Relaxed surfaces of Ba2SiS4 (Pnma)

Miller indices refer to the conventional cell with roughly a = 9.0 Å, b = 6.8 Å, c = 12.3 Å. A slab's termination, or an adsorbate's site, needn't be the most stable one. Unless it was free, the lattice is the bulk crystal's, which may come from another functional.

A (001) slab (8 Ba, 16 S and 4 Si atoms), relaxed in r2SCAN+rVV10:
28
Lattice="6.7585 0 0 0 8.9241 0 0 0 25.9311" pbc="T T F"
Ba 1.69 4.789 8.065
S 0.037 7.378 8.183
S 3.342 7.378 8.183
S 1.69 1.788 8.78
S 5.069 4.366 8.785
Si 5.069 6.5 8.992
Ba 5.069 1.058 9.083
Si 1.69 2.405 10.803
S 5.069 7.173 11.041
Ba 1.69 7.738 11.024
S 1.69 4.502 11.159
S 3.39 1.563 11.729
S 6.748 1.563 11.729
Ba 5.069 4.266 12.039
Ba 5.069 8.728 13.892
S 3.39 6.025 14.202
S 6.748 6.025 14.202
S 1.69 0.04 14.772
S 5.069 2.711 14.89
Ba 1.69 3.276 14.907
Si 1.69 6.867 15.128
Ba 5.069 5.52 16.849
Si 5.069 2.038 16.939
S 5.069 8.828 17.146
S 1.69 6.25 17.151
S 0.037 2.916 17.748
S 3.342 2.916 17.748
Ba 1.69 0.327 17.866

A (001) slab (16 Ba, 32 S and 8 Si atoms), relaxed in r2SCAN+rVV10 with the first 30 atoms held:
56
Lattice="6.7585 0 0 0 8.9241 0 0 0 37.9666" pbc="T T F"
Ba 5.069 4.28 12.013
Ba 5.069 8.742 13.918
S 3.418 6.021 14.199
S 6.719 6.021 14.199
S 1.69 0.027 14.8
S 5.069 2.757 14.88
Ba 1.69 3.275 14.904
Si 1.69 6.851 15.061
Si 5.069 2.073 16.888
Ba 5.069 5.649 17.045
S 1.69 6.167 17.069
S 5.069 8.897 17.148
S 0.039 2.903 17.75
S 3.34 2.903 17.75
Ba 1.69 0.182 18.031
Ba 1.69 4.644 19.935
S 0.039 7.365 20.217
S 3.34 7.365 20.217
S 5.069 4.435 20.818
Ba 5.069 1.187 20.922
S 1.69 1.705 20.897
Si 5.069 6.535 21.079
Si 1.69 2.389 22.905
S 5.069 7.219 23.087
Ba 1.69 7.737 23.063
S 1.69 4.489 23.166
S 3.418 1.559 23.767
S 6.719 1.559 23.767
Ba 5.069 4.28 24.049
Ba 5.069 8.742 25.953
Ba 1.69 4.793 8.06
S 0.038 7.386 8.173
S 3.341 7.386 8.173
S 1.69 1.789 8.795
S 5.069 4.376 8.774
Si 5.069 6.512 8.982
Ba 5.069 1.064 9.089
Si 1.69 2.415 10.815
S 5.069 7.19 11.03
Ba 1.69 7.752 11.011
S 1.69 4.514 11.157
S 3.389 1.575 11.744
S 6.749 1.575 11.744
S 3.389 6.038 26.222
S 6.749 6.038 26.222
S 1.69 0.052 26.81
S 5.069 2.728 26.936
Ba 1.69 3.29 26.956
Si 1.69 6.877 27.152
Ba 5.069 5.526 28.878
Si 5.069 2.05 28.984
S 1.69 6.251 29.172
S 5.069 8.838 29.193
S 0.038 2.924 29.793
S 3.341 2.924 29.793
Ba 1.69 0.331 29.906
